Relaxed point defects in YMoN3 (C2/c)

Each is one defect in a periodic cell, named by the atoms that it adds and removes. Nearby atoms may have rearranged, and its site needn't be the most stable one. Unless it was free, the lattice is the bulk crystal's, which may come from another functional.

Zn in place of one Y atom (Mo16N48Y15Zn, charge +1), loosely relaxed in r2SCAN:
80
Lattice="-10.9265 0 -0.0175 -2.2058 9.3969 5.7953 2.2058 9.3969 -5.7953" pbc="T T T"
N -4.937 9.388 -5.517
N -7.84 8.342 -4.907
Mo -1.508 8.521 -4.394
Y 1.618 10.197 -4.322
Y -3.848 11.287 -4.3
Mo -6.152 8.642 -4.22
N -5.462 7.114 -3.696
N 0.209 8.318 -3.743
N -0.145 11.54 -3.733
N -2.751 9.29 -3.111
N -0.531 4.827 -2.666
N -6.086 9.67 -2.616
N -0.579 14.055 -2.628
N -3.431 5.807 -1.995
N -8.702 7.104 -1.983
N -9.013 10.405 -2.005
N -3.237 11.802 -1.994
N -3.463 15.156 -2.028
Mo -8.026 5.551 -1.533
Mo -2.609 10.235 -1.488
Y -4.803 13.322 -1.452
Mo -7.851 14.361 -1.503
Y 0.451 2.843 -1.439
Y -4.825 3.914 -1.386
Y -4.882 7.585 -1.419
Y 0.506 8.489 -1.384
Mo -7.327 10.574 -1.435
Y 0.447 12.224 -1.415
Mo -1.734 14.942 -1.396
Mo -1.735 5.509 -1.296
N -7.028 12.398 -1.265
N -6.596 2.497 -0.868
N -6.306 5.769 -0.892
N -6.349 15.19 -0.933
N -1.067 16.494 -0.887
N -0.898 10.394 -0.845
N -1.057 6.993 -0.592
N -9.254 4.64 -0.337
N -3.81 9.443 -0.202
N -9.252 14.231 -0.245
N -1.781 4.216 0.011
N -1.64 14.015 0.244
N -7.117 9.764 0.256
N -9.72 2.163 0.857
N -4.617 3.626 0.925
N -4.262 6.953 0.902
N -9.971 8.514 0.92
N -9.809 11.729 0.865
N -4.61 13.094 0.865
N -4.33 16.371 0.854
Mo -9.16 3.765 1.294
Zn -11.41 7.083 1.331
Y -6.006 5.54 1.438
Mo -3.641 8.502 1.425
Mo -9.134 13.268 1.384
Mo -2.874 3.728 1.513
Mo -8.255 8.724 1.504
Y -11.474 10.277 1.472
Mo -2.88 13.269 1.524
Y -6.026 14.998 1.492
Y -0.559 15.936 1.459
Y -5.918 11.329 1.576
N -7.546 7.169 1.919
N -7.457 3.715 2.028
N -7.412 13.08 2.041
N -1.912 8.371 2.094
N -2.283 11.701 2.055
N -10.669 4.36 2.49
N -10.362 14.083 2.596
N -10.769 5.773 2.714
N -4.913 9.274 2.685
N -8.18 9.519 3.208
N -11.155 10.449 3.792
N -5.421 11.767 3.786
Y -7.051 7.588 4.288
Mo -4.799 10.205 4.302
Y -1.675 8.625 4.4
Mo -9.427 10.331 4.444
N -3.065 10.359 4.936
N -6.029 9.441 5.556

Zn in place of one Y atom (Mo16N48Y15Zn, charge +3), loosely relaxed in r2SCAN:
80
Lattice="-10.9265 0 -0.0175 -2.2058 9.3969 5.7953 2.2058 9.3969 -5.7953" pbc="T T T"
N -4.982 9.468 -5.387
N -7.878 8.32 -4.866
Y -3.554 11.242 -4.39
Mo -1.568 8.499 -4.316
Mo -6.194 8.613 -4.161
Y 1.56 10.176 -4.237
N -5.437 7.089 -3.73
N 0.151 8.345 -3.681
N -0.134 11.633 -3.683
N -2.812 9.143 -2.968
N -0.519 4.908 -2.764
N -0.522 14.188 -2.722
N -6.213 9.505 -2.471
N -3.453 15.133 -2.067
N -3.422 5.744 -2.012
N -8.731 7.111 -1.958
N -3.057 11.792 -2.048
N -9.081 10.439 -1.925
Mo -7.955 5.581 -1.633
Y -4.867 3.898 -1.49
Y -4.691 13.24 -1.536
Mo -7.735 14.159 -1.464
Y 0.246 2.858 -1.386
Mo -1.708 5.52 -1.355
Y -4.818 7.593 -1.44
Mo -2.663 10.197 -1.396
Mo -7.387 10.529 -1.383
Mo -1.717 14.958 -1.449
Y 0.486 8.498 -1.323
Y 0.122 12.223 -1.329
N -6.903 12.376 -1.348
N -6.575 2.475 -0.874
N -6.264 5.798 -0.935
N -6.41 15.188 -0.937
N -1.15 16.505 -0.825
N -0.972 10.297 -0.725
N -1.146 7.044 -0.642
N -9.122 4.483 -0.535
N -9.278 14.066 -0.445
N -3.942 0.183 -0.077
N -3.95 9.611 -0.071
N -1.56 4.213 -0.018
N -1.577 13.883 0.115
N -7.23 9.823 0.335
N -4.489 3.701 0.803
N -4.558 13.107 0.792
N -4.292 16.361 0.797
N -4.245 7.012 0.866
N -9.873 11.726 0.914
N -9.833 2.227 0.971
N -10.033 8.467 0.998
Mo -8.917 3.711 1.107
Zn -0.648 7.182 1.288
Mo -9.11 13.256 1.297
Mo -2.778 3.804 1.437
Y -5.933 5.56 1.384
Mo -3.722 8.547 1.5
Y -5.789 11.293 1.526
Mo -2.84 13.262 1.46
Y -5.966 14.988 1.492
Y -0.669 15.958 1.48
Mo -8.31 8.694 1.575
Y -11.503 10.28 1.593
N -7.261 3.614 1.914
N -7.555 7.136 1.909
N -7.385 13.051 1.924
N -2.346 11.7 2.099
N -1.99 8.398 2.156
N -10.106 4.829 2.296
N -10.25 14.22 2.453
N -10.819 5.785 2.614
N -5.011 9.181 2.825
N -8.288 9.396 3.307
N -5.398 11.777 3.759
N -11.224 10.455 3.906
Y -6.992 7.594 4.28
Mo -4.891 10.216 4.396
Y -1.754 8.644 4.474
Mo -9.49 10.311 4.532
N -3.165 10.344 5.027

Zn in place of one Y atom (Mo16N48Y15Zn, charge +2, atomic moments summing to 0.7 μB), loosely relaxed in r2SCAN:
80
Lattice="-10.9265 0 -0.0175 -2.2058 9.3969 5.7953 2.2058 9.3969 -5.7953" pbc="T T T"
N -4.964 9.438 -5.431
N -7.862 8.308 -4.878
Y -3.639 11.26 -4.369
Mo -1.548 8.506 -4.345
Y 1.596 10.185 -4.261
Mo -6.179 8.623 -4.176
N -5.434 7.099 -3.713
N 0.169 8.339 -3.704
N -0.136 11.599 -3.7
N -2.791 9.182 -3.01
N -0.51 4.896 -2.74
N -0.551 14.137 -2.699
N -6.189 9.561 -2.517
N -3.454 15.136 -2.056
N -3.415 5.761 -2
N -8.734 7.098 -1.964
N -3.135 11.797 -2.03
N -9.078 10.437 -1.943
Mo -7.987 5.564 -1.584
Y -4.855 3.902 -1.467
Y -4.756 13.279 -1.524
Mo -7.803 14.266 -1.469
Y 0.312 2.848 -1.389
Y -4.834 7.586 -1.432
Mo -2.658 10.211 -1.428
Mo -7.381 10.57 -1.406
Y 0.214 12.224 -1.356
N -6.966 12.404 -1.36
Mo -1.722 14.944 -1.434
Mo -1.703 5.51 -1.336
Y 0.482 8.497 -1.341
N -6.57 2.476 -0.884
N -6.279 5.791 -0.923
N -6.38 15.193 -0.936
N -0.961 10.336 -0.761
N -1.12 16.494 -0.847
N -1.107 7.011 -0.607
N -9.165 4.536 -0.435
N -9.283 14.14 -0.376
N -3.914 9.551 -0.113
N -1.611 4.186 -0.027
N -1.585 13.909 0.153
N -7.193 9.84 0.314
N -4.516 3.679 0.828
N -4.567 13.107 0.808
N -4.293 16.36 0.814
N -9.771 2.163 0.91
N -4.245 6.984 0.882
N -9.856 11.733 0.895
N -10.006 8.506 0.953
Mo -9.018 3.721 1.207
Zn -0.57 7.148 1.334
Mo -9.119 13.261 1.331
Y -5.962 5.546 1.398
Mo -2.796 3.776 1.454
Mo -3.696 8.527 1.477
Mo -8.288 8.722 1.543
Y -5.81 11.302 1.539
Mo -2.848 13.264 1.481
Y -5.973 14.994 1.492
Y -0.644 15.948 1.472
Y -11.495 10.276 1.557
N -7.317 3.632 1.937
N -7.534 7.166 1.893
N -7.387 13.059 1.951
N -1.965 8.392 2.133
N -2.334 11.698 2.09
N -10.343 4.638 2.37
N -10.285 14.163 2.511
N -10.766 5.856 2.686
N -4.977 9.208 2.783
N -8.256 9.431 3.277
N -5.405 11.77 3.765
N -11.203 10.448 3.864
Y -7.013 7.59 4.276
Mo -4.863 10.209 4.368
Y -1.728 8.634 4.45
Mo -9.471 10.315 4.5
N -3.137 10.34 5.004
N -6.121 9.537 5.663

Zn in place of one Y atom (Mo16N48Y15Zn, charge -1), loosely relaxed in r2SCAN:
80
Lattice="-10.9265 0 -0.0175 -2.2058 9.3969 5.7953 2.2058 9.3969 -5.7953" pbc="T T T"
N -4.854 9.31 -5.548
N -7.801 8.341 -4.976
Mo -1.453 8.516 -4.451
Y -9.23 10.217 -4.423
Y -3.755 11.287 -4.384
Mo -6.1 8.512 -4.298
N 0.199 11.886 -3.917
N -5.5 6.942 -3.788
N 0.283 8.365 -3.841
N -2.651 9.46 -3.27
N -8.088 13.762 -2.989
N -6.002 9.4 -2.641
N -0.637 4.673 -2.494
N -0.641 14.054 -2.474
N -8.701 7.09 -2.051
N -8.921 10.408 -2.084
N -3.542 5.697 -1.982
N -3.234 11.826 -2.001
N -3.539 15.15 -1.984
Mo -2.556 10.269 -1.573
Y -10.274 2.812 -1.488
Mo -8.08 5.525 -1.512
Y -4.949 7.497 -1.453
Y -10.344 8.589 -1.513
Y -10.257 12.261 -1.525
Mo -8.062 14.935 -1.527
Y -4.914 3.868 -1.431
Mo -7.232 10.197 -1.386
Y -4.968 13.243 -1.449
Mo -1.81 5.728 -1.341
N -1.332 7.393 -1.339
Mo -1.838 14.963 -1.285
N -6.571 2.388 -0.895
N -6.365 5.714 -0.867
N -0.834 10.501 -0.935
N -1.134 16.526 -0.889
N -6.592 11.739 -0.839
N -6.35 15.096 -0.834
N -9.265 4.707 -0.259
N -3.804 9.416 -0.344
N -9.32 14.194 -0.221
N -7.194 9.249 0.237
N -1.729 14.138 0.397
N -1.626 5.212 0.504
N -9.714 2.219 0.832
N -10.135 8.241 0.832
N -9.756 11.64 0.827
N -4.497 3.704 0.882
N -4.383 6.989 0.867
N -4.619 12.995 0.92
N -4.348 16.352 0.909
Zn -0.747 6.928 1.212
Mo -3.709 8.547 1.315
Mo -9.157 3.79 1.399
Y -0.547 10.224 1.402
Mo -9.181 13.212 1.374
Y -11.407 15.956 1.426
Y -6.017 5.5 1.47
Mo -8.412 8.437 1.504
Y -6.096 11.226 1.464
Y -6.018 14.883 1.467
Mo -2.791 4.029 1.566
Mo -2.922 13.231 1.615
N -1.987 8.362 1.949
N -7.408 3.629 2.009
N -7.75 6.905 2.022
N -2.196 11.681 2.017
N -7.469 13.042 2.027
N -4.914 9.39 2.565
N -10.419 13.968 2.66
N -8.24 9.399 3.124
N -11.124 10.399 3.727
N -10.81 7.116 3.77
N -5.455 11.8 3.798
Mo -4.771 10.245 4.234
Y -12.546 8.503 4.268
Y -7.2 7.505 4.374
Mo -9.422 10.223 4.403
N -3.043 10.438 4.859
N -5.985 9.384 5.477

Zn in place of one Y atom (Mo16N48Y15Zn, atomic moments summing to 0.7 μB), loosely relaxed in r2SCAN:
80
Lattice="-10.9265 0 -0.0175 -2.2058 9.3969 5.7953 2.2058 9.3969 -5.7953" pbc="T T T"
N -4.858 9.3 -5.565
N -7.803 8.34 -4.989
Mo -1.459 8.514 -4.458
Y -9.243 10.209 -4.421
Y -3.754 11.264 -4.379
Mo -6.102 8.514 -4.306
N 0.178 11.862 -3.905
N -5.501 6.946 -3.791
N 0.274 8.359 -3.837
N -2.66 9.427 -3.255
N -8.144 13.815 -2.985
N -6.004 9.42 -2.658
N -0.625 4.697 -2.507
N -0.639 14.053 -2.481
N -8.926 10.424 -2.087
N -3.534 5.706 -1.983
N -8.695 7.096 -2.048
N -3.236 11.812 -2.023
N -3.537 15.146 -1.993
Mo -2.56 10.258 -1.57
Y -10.293 2.815 -1.492
Mo -8.07 5.536 -1.52
Y -4.952 7.514 -1.455
Y -10.345 8.602 -1.519
Y -10.294 12.255 -1.515
Mo -8.057 14.924 -1.48
Y -4.911 3.864 -1.423
Mo -7.233 10.216 -1.398
Y -4.918 13.23 -1.417
Mo -1.81 5.71 -1.338
N -1.324 7.387 -1.255
Mo -1.835 14.964 -1.297
N -6.58 2.394 -0.887
N -6.36 5.722 -0.874
N -0.843 10.493 -0.927
N -6.604 11.772 -0.859
N -1.139 16.528 -0.894
N -6.344 15.09 -0.841
N -9.268 4.714 -0.255
N -3.81 9.423 -0.331
N -9.32 14.192 -0.214
N -7.184 9.262 0.218
N -1.727 14.133 0.384
N -1.632 5.145 0.482
N -9.729 2.235 0.836
N -10.129 8.253 0.825
N -9.755 11.642 0.835
N -4.516 3.692 0.89
N -4.375 6.985 0.863
N -4.617 13.001 0.92
N -4.344 16.348 0.894
Zn -0.817 6.987 1.02
Mo -3.71 8.543 1.322
Mo -9.153 3.799 1.377
Y -0.545 10.23 1.412
Mo -9.176 13.209 1.389
Y -11.419 15.955 1.419
Y -6.014 5.508 1.467
Mo -8.406 8.446 1.49
Y -6.092 11.224 1.457
Y -6.011 14.886 1.484
Mo -2.808 4.005 1.566
Mo -2.917 13.239 1.609
N -7.433 3.629 2.01
N -7.751 6.911 2.018
N -1.979 8.354 1.954
N -2.199 11.689 2.023
N -7.464 13.041 2.031
N -4.915 9.38 2.573
N -10.417 13.975 2.659
N -8.239 9.415 3.106
N -11.131 10.407 3.734
N -10.792 7.133 3.8
N -5.451 11.805 3.788
Mo -4.779 10.25 4.235
Y -1.658 8.539 4.285
Y -7.178 7.518 4.355
Mo -9.422 10.231 4.395
N -3.051 10.443 4.864
N -5.996 9.395 5.479

One N vacancy (Mo16N47Y16, charge +3), loosely relaxed in r2SCAN:
79
Lattice="-10.9265 0 -0.0175 -2.2058 9.3969 5.7953 2.2058 9.3969 -5.7953" pbc="T T T"
N -4.971 9.443 -5.442
N -7.881 8.373 -4.896
Mo -1.549 8.536 -4.367
Y -3.7 11.288 -4.367
Y 1.592 10.287 -4.267
Mo -6.188 8.613 -4.204
N -5.476 7.074 -3.757
N 0.169 8.399 -3.724
N -0.113 11.704 -3.689
N -2.808 9.217 -3.049
N -0.505 14.293 -2.754
N -0.48 4.846 -2.731
N -6.171 9.52 -2.519
N -3.467 5.75 -2.058
N -3.069 11.816 -2.064
N -3.441 15.186 -2.054
N -8.692 7.17 -2.022
N -9.043 10.492 -1.94
Mo -8.013 5.62 -1.574
Y -4.934 3.922 -1.497
Y -4.851 7.602 -1.451
Mo -2.627 10.213 -1.459
Y -4.632 13.286 -1.476
Mo -7.673 13.986 -1.456
Y 0.478 2.906 -1.389
Mo -1.748 5.548 -1.448
Y 0.52 8.551 -1.382
Mo -7.35 10.477 -1.38
Y 0.178 12.271 -1.356
Mo -1.715 15.024 -1.437
N -6.788 12.283 -1.191
N -6.385 15.125 -0.952
N -6.609 2.483 -0.878
N -6.301 5.823 -0.922
N -1.16 7.1 -0.85
N -0.937 10.331 -0.783
N -1.161 16.566 -0.81
N -9.238 14.073 -0.432
N -9.216 4.733 -0.334
N -3.875 9.549 -0.138
N -1.582 4.542 0.143
N -1.592 13.921 0.1
N -7.218 9.701 0.302
N -4.549 3.709 0.822
N -4.543 13.089 0.847
N -4.308 16.377 0.817
N -4.262 7.006 0.88
N -9.885 11.71 0.915
N -9.842 2.358 0.957
N -10.076 8.311 0.952
Mo -9.094 3.906 1.334
Y -0.667 6.515 1.343
Mo -9.163 13.253 1.32
Y -5.987 5.567 1.394
Y -6.003 14.988 1.435
Mo -2.843 3.863 1.466
Mo -3.681 8.542 1.462
Mo -8.355 8.637 1.545
Y -11.491 10.193 1.534
Y -5.866 11.315 1.51
Mo -2.811 13.235 1.477
Y -0.642 16.004 1.48
N -7.581 7.12 1.948
N -7.433 13.054 1.932
N -7.374 3.702 1.992
N -2.271 11.674 2.059
N -1.959 8.306 2.159
N -10.325 14.15 2.548
N -10.291 4.907 2.567
N -4.93 9.287 2.758
N -8.309 9.418 3.244
N -5.45 11.831 3.761
N -11.217 10.456 3.859
Y -7.058 7.588 4.303
Mo -4.866 10.282 4.353
Y -1.803 8.731 4.466
Mo -9.488 10.318 4.492
N -3.144 10.478 5.001
N -6.115 9.548 5.631

One N vacancy (Mo16N47Y16, charge -3), loosely relaxed in r2SCAN:
79
Lattice="-10.9265 0 -0.0175 -2.2058 9.3969 5.7953 2.2058 9.3969 -5.7953" pbc="T T T"
N -4.906 9.385 -5.525
N -7.813 8.358 -4.96
Mo -1.479 8.528 -4.453
Y -9.237 10.231 -4.378
Mo -6.108 8.54 -4.278
Y -3.879 11.326 -4.329
N -5.48 6.969 -3.8
N 0.239 8.331 -3.81
N -0.039 11.632 -3.813
N -2.695 9.412 -3.243
N -0.556 4.693 -2.555
N -5.983 9.427 -2.628
N -0.605 14.027 -2.541
N -3.521 5.733 -2.054
N -8.678 7.167 -2.071
N -8.936 10.416 -2.024
N -3.245 11.844 -2.005
N -3.472 15.172 -2.012
Mo -7.946 14.8 -1.735
Mo -2.593 10.266 -1.567
Y -4.93 3.889 -1.464
Mo -8.108 5.586 -1.486
Y -4.931 7.503 -1.469
Y 0.555 8.581 -1.484
Y -4.948 13.291 -1.485
Mo -1.807 5.558 -1.378
Mo -7.218 10.25 -1.374
Y -10.303 12.221 -1.428
Y -10.318 2.869 -1.348
Mo -1.778 14.927 -1.325
N -1.156 7.143 -0.966
N -6.625 2.468 -0.883
N -6.362 5.753 -0.874
N -0.88 10.432 -0.918
N -6.595 11.815 -0.873
N -6.306 15.154 -0.918
N -1.053 16.477 -0.896
N -3.81 9.404 -0.326
N -9.139 14.033 -0.343
N -9.306 4.913 -0.148
N -1.709 4.701 0.296
N -7.092 9.359 0.286
N -1.664 14.078 0.357
N -10.029 8.413 0.817
N -4.6 3.645 0.883
N -4.338 6.954 0.866
N -9.851 11.66 0.865
N -4.598 13.035 0.911
N -4.374 16.368 0.891
N -9.981 2.47 0.991
Y -11.384 6.576 1.3
Mo -3.681 8.522 1.327
Mo -9.177 13.24 1.343
Y -6.039 5.516 1.446
Y -0.556 10.238 1.425
Y -6.063 14.885 1.371
Mo -8.328 8.561 1.516
Y -6.032 11.266 1.456
Y -11.43 15.96 1.454
Mo -2.885 3.807 1.559
Mo -9.246 3.99 1.584
Mo -2.888 13.21 1.579
N -7.448 3.698 2.022
N -7.678 6.998 2.001
N -1.962 8.335 1.955
N -2.242 11.646 2.038
N -7.458 13.025 2.022
N -4.893 9.382 2.571
N -10.413 14.055 2.647
N -8.211 9.46 3.177
N -10.945 6.92 3.544
N -11.154 10.428 3.781
N -5.437 11.819 3.805
Mo -4.752 10.25 4.237
Y -7.126 7.514 4.336
Y -12.494 8.475 4.27
Mo -9.43 10.285 4.414
N -3.034 10.424 4.892
N -5.96 9.379 5.455

One N vacancy (Mo16N47Y16, charge +1), loosely relaxed in r2SCAN:
79
Lattice="-10.9265 0 -0.0175 -2.2058 9.3969 5.7953 2.2058 9.3969 -5.7953" pbc="T T T"
N -4.908 9.357 -5.529
N -7.844 8.39 -4.91
Mo -1.464 8.548 -4.429
Y -3.769 11.231 -4.369
Mo -6.119 8.526 -4.265
Y -9.272 10.219 -4.321
N -5.512 6.951 -3.781
N 0.267 8.393 -3.785
N -0.031 11.669 -3.784
N -2.693 9.345 -3.172
N -0.561 4.766 -2.684
N -6.011 9.432 -2.623
N -0.527 14.159 -2.649
N -3.496 5.764 -2.017
N -8.751 7.042 -1.993
N -8.944 10.452 -2.028
N -3.239 11.812 -2.03
N -3.487 15.138 -2.029
Y 0.455 2.825 -1.586
Y -4.904 3.882 -1.456
Mo -8.074 5.487 -1.546
Mo -2.595 10.256 -1.527
Y 0.527 12.233 -1.456
Y -4.909 13.28 -1.457
Mo -8.047 14.961 -1.536
Mo -1.776 5.575 -1.39
Y -4.943 7.532 -1.433
Y -10.372 8.575 -1.45
Mo -7.226 10.275 -1.369
Mo -1.76 14.985 -1.399
N -6.582 2.427 -0.885
N -6.367 5.72 -0.891
N -1.136 7.13 -0.881
N -0.879 10.447 -0.876
N -6.593 11.838 -0.884
N -6.338 15.164 -0.894
N -1.141 16.549 -0.889
N -9.29 4.538 -0.299
N -3.816 9.432 -0.267
N -9.26 14.142 -0.295
N -1.652 4.648 0.238
N -1.628 14.067 0.237
N -7.109 9.362 0.267
N -4.588 3.657 0.878
N -4.364 6.97 0.898
N -10.054 8.333 0.876
N -9.767 11.654 0.861
N -4.592 13.066 0.852
N -4.295 16.379 0.877
Mo -9.132 13.213 1.345
Mo -9.175 3.843 1.393
Y -6.04 5.504 1.436
Y -0.583 6.56 1.449
Mo -3.7 8.527 1.377
Y -11.472 10.207 1.432
Y -5.994 11.259 1.446
Y -6.006 14.935 1.443
Y -11.474 15.963 1.434
Mo -2.869 3.838 1.512
Mo -8.336 8.541 1.526
Mo -2.873 13.261 1.469
N -7.497 3.576 1.992
N -7.678 6.995 2.024
N -1.981 8.349 2.022
N -2.236 11.692 1.971
N -7.422 13.042 2.005
N -10.384 4.634 2.582
N -10.373 14.026 2.597
N -4.889 9.373 2.653
N -8.225 9.458 3.165
N -10.89 7.122 3.773
N -11.171 10.472 3.774
N -5.392 11.845 3.786
Y -7.101 7.555 4.334
Y -12.575 8.583 4.34
Mo -4.769 10.286 4.29
Mo -9.446 10.274 4.42
N -3.04 10.483 4.97
N -6.011 9.474 5.529

One N vacancy (Mo16N47Y16, charge -1), loosely relaxed in r2SCAN:
79
Lattice="-10.9265 0 -0.0175 -2.2058 9.3969 5.7953 2.2058 9.3969 -5.7953" pbc="T T T"
N -4.888 9.336 -5.541
N -7.823 8.405 -4.93
Mo -1.441 8.557 -4.453
Y -3.815 11.239 -4.356
Mo -6.104 8.529 -4.27
Y -9.205 10.289 -4.344
N -5.51 6.951 -3.774
N 0.292 8.418 -3.825
N -0.008 11.676 -3.788
N -2.676 9.377 -3.213
N -0.578 4.741 -2.646
N -5.994 9.426 -2.622
N -0.556 14.138 -2.609
N -3.503 5.763 -2.004
N -8.787 7.065 -2.031
N -8.931 10.441 -2.029
N -3.263 11.811 -2.016
N -3.501 15.138 -2.027
Y 0.599 2.866 -1.587
Mo -2.592 10.255 -1.551
Mo -8.112 5.506 -1.523
Y 0.56 8.574 -1.469
Y -4.945 13.281 -1.454
Mo -8.073 14.986 -1.514
Y -4.921 3.887 -1.448
Mo -1.784 5.573 -1.366
Y -4.977 7.506 -1.426
Mo -7.218 10.273 -1.375
Y -10.328 12.266 -1.45
Mo -1.779 14.992 -1.38
N -6.591 2.419 -0.883
N -6.374 5.703 -0.879
N -1.129 7.132 -0.894
N -0.878 10.456 -0.92
N -6.331 15.159 -0.868
N -1.139 16.563 -0.905
N -6.601 11.827 -0.847
N -9.29 4.584 -0.285
N -3.806 9.393 -0.303
N -9.269 14.166 -0.236
N -1.676 4.681 0.284
N -7.096 9.342 0.263
N -1.659 14.097 0.268
N -9.818 11.647 0.81
N -4.596 3.636 0.892
N -4.4 6.959 0.914
N -10.043 8.35 0.855
N -4.603 13.052 0.867
N -4.297 16.381 0.89
Mo -9.204 3.807 1.424
Y -6.078 5.47 1.432
Y -11.456 6.555 1.444
Mo -3.701 8.517 1.355
Y -0.539 10.214 1.407
Mo -9.167 13.202 1.375
Y -6.02 14.923 1.441
Y -11.431 15.957 1.443
Mo -2.881 3.836 1.539
Mo -8.328 8.537 1.514
Y -6.023 11.265 1.46
Mo -2.882 13.253 1.495
N -7.51 3.543 2.017
N -7.691 6.984 2.023
N -1.984 8.332 1.987
N -2.217 11.689 1.967
N -7.439 13.034 2.031
N -4.861 9.408 2.623
N -10.413 14.001 2.606
N -10.4 4.587 2.667
N -8.192 9.455 3.156
N -10.92 7.138 3.703
N -11.135 10.446 3.733
N -5.405 11.853 3.799
Y -7.123 7.53 4.344
Y -12.566 8.584 4.312
Mo -4.738 10.302 4.273
Mo -9.425 10.257 4.405
N -3.007 10.525 4.942
N -5.978 9.453 5.489

One N vacancy (Mo16N47Y16, charge +2, atomic moments summing to 0.9 μB), loosely relaxed in r2SCAN:
79
Lattice="-10.9265 0 -0.0175 -2.2058 9.3969 5.7953 2.2058 9.3969 -5.7953" pbc="T T T"
N -4.964 9.448 -5.451
N -7.882 8.382 -4.899
Mo -1.541 8.53 -4.368
Y -3.724 11.292 -4.373
Y 1.599 10.286 -4.262
Mo -6.18 8.619 -4.202
N -5.463 7.081 -3.743
N 0.177 8.394 -3.728
N -0.114 11.7 -3.689
N -2.794 9.219 -3.056
N -0.491 4.83 -2.729
N -0.507 14.281 -2.742
N -6.145 9.547 -2.544
N -3.087 11.808 -2.066
N -3.442 15.174 -2.05
N -3.469 5.751 -2.048
N -8.69 7.174 -2.024
N -9.058 10.505 -1.951
Mo -8.018 5.62 -1.572
Y -4.944 3.922 -1.504
Y -4.864 7.605 -1.457
Mo -2.626 10.212 -1.463
Y -4.66 13.277 -1.498
Mo -7.665 14.045 -1.455
Y 0.488 2.91 -1.377
Mo -1.749 5.546 -1.447
Y -10.391 8.563 -1.399
Mo -7.353 10.486 -1.382
Mo -1.72 15.009 -1.429
Y 0.209 12.254 -1.337
N -6.843 12.312 -1.215
N -6.606 2.488 -0.882
N -6.302 5.819 -0.922
N -1.149 7.097 -0.86
N -6.345 15.136 -0.943
N -0.941 10.329 -0.781
N -1.16 16.556 -0.809
N -9.271 14.053 -0.41
N -9.225 4.745 -0.335
N -3.871 9.537 -0.143
N -1.59 4.547 0.146
N -1.598 13.922 0.117
N -7.203 9.698 0.318
N -4.546 3.705 0.822
N -4.553 13.077 0.838
N -4.307 16.371 0.823
N -4.264 6.997 0.881
N -10.068 8.318 0.943
N -9.889 11.691 0.932
N -9.861 2.371 0.966
Mo -9.106 3.922 1.343
Y -0.643 6.52 1.34
Mo -9.17 13.243 1.317
Y -5.996 5.554 1.393
Y -6.009 14.982 1.445
Mo -2.847 3.859 1.472
Mo -3.679 8.535 1.458
Mo -8.339 8.637 1.537
Y -11.49 10.189 1.533
Y -5.888 11.309 1.519
Mo -2.824 13.224 1.476
Y -0.614 16.003 1.483
N -7.561 7.122 1.948
N -7.426 13.055 1.934
N -7.364 3.698 1.98
N -2.275 11.666 2.062
N -1.958 8.302 2.157
N -10.29 4.947 2.534
N -10.333 14.14 2.558
N -4.92 9.283 2.759
N -8.304 9.422 3.244
N -5.456 11.827 3.767
N -11.221 10.458 3.86
Y -7.055 7.591 4.296
Mo -4.863 10.278 4.353
Y -1.798 8.727 4.469
Mo -9.486 10.321 4.485
N -3.14 10.475 4.997
N -6.107 9.543 5.629

One N vacancy (Mo16N47Y16, charge -2, atomic moments summing to 0.7 μB), loosely relaxed in r2SCAN:
79
Lattice="-10.9265 0 -0.0175 -2.2058 9.3969 5.7953 2.2058 9.3969 -5.7953" pbc="T T T"
N -4.901 9.368 -5.537
N -7.816 8.356 -4.958
Mo -1.48 8.526 -4.456
Y -9.248 10.231 -4.385
Mo -6.111 8.536 -4.281
Y -3.872 11.307 -4.329
N -5.484 6.971 -3.794
N 0.238 8.333 -3.81
N -0.042 11.64 -3.815
N -2.701 9.399 -3.238
N -0.559 4.689 -2.553
N -5.989 9.436 -2.635
N -0.589 14.042 -2.552
N -8.68 7.16 -2.064
N -3.519 5.735 -2.045
N -8.929 10.423 -2.035
N -3.236 11.835 -2.023
N -3.47 15.166 -2.013
Mo -7.961 14.816 -1.695
Mo -2.588 10.26 -1.568
Y -4.933 3.885 -1.462
Mo -8.099 5.582 -1.493
Y -4.934 7.513 -1.464
Y 0.56 8.584 -1.486
Y -4.908 13.282 -1.456
Y -10.318 2.86 -1.369
Mo -1.808 5.557 -1.374
Mo -7.218 10.262 -1.381
Y -10.305 12.226 -1.423
Mo -1.771 14.935 -1.33
N -1.151 7.137 -0.965
N -6.627 2.46 -0.878
N -6.36 5.751 -0.877
N -0.879 10.428 -0.919
N -6.595 11.828 -0.885
N -6.307 15.138 -0.92
N -1.063 16.486 -0.894
N -3.806 9.408 -0.323
N -9.156 14.047 -0.318
N -9.307 4.896 -0.159
N -1.705 4.713 0.307
N -7.088 9.364 0.275
N -1.669 14.076 0.346
N -10.032 8.405 0.817
N -4.609 3.647 0.887
N -4.341 6.96 0.87
N -9.839 11.651 0.863
N -4.594 13.033 0.906
N -4.366 16.363 0.888
N -9.962 2.451 0.968
Y -0.502 6.603 1.322
Mo -3.685 8.528 1.331
Y -6.036 5.519 1.447
Y -0.552 10.242 1.427
Mo -9.174 13.231 1.354
Y -6.061 14.889 1.387
Mo -9.236 3.976 1.544
Mo -8.327 8.565 1.509
Y -6.034 11.267 1.461
Y -11.432 15.957 1.457
Mo -2.894 3.813 1.558
Mo -2.884 13.212 1.579
N -7.468 3.696 2.033
N -7.684 7.004 1.995
N -1.962 8.343 1.961
N -2.239 11.649 2.034
N -7.451 13.028 2.023
N -4.894 9.385 2.575
N -10.414 14.047 2.655
N -8.203 9.463 3.165
N -10.948 6.91 3.549
N -11.151 10.422 3.782
N -5.433 11.823 3.807
Mo -4.756 10.254 4.239
Y -7.124 7.516 4.336
Y -12.503 8.489 4.282
Mo -9.427 10.279 4.412
N -3.036 10.421 4.885
N -5.969 9.384 5.461
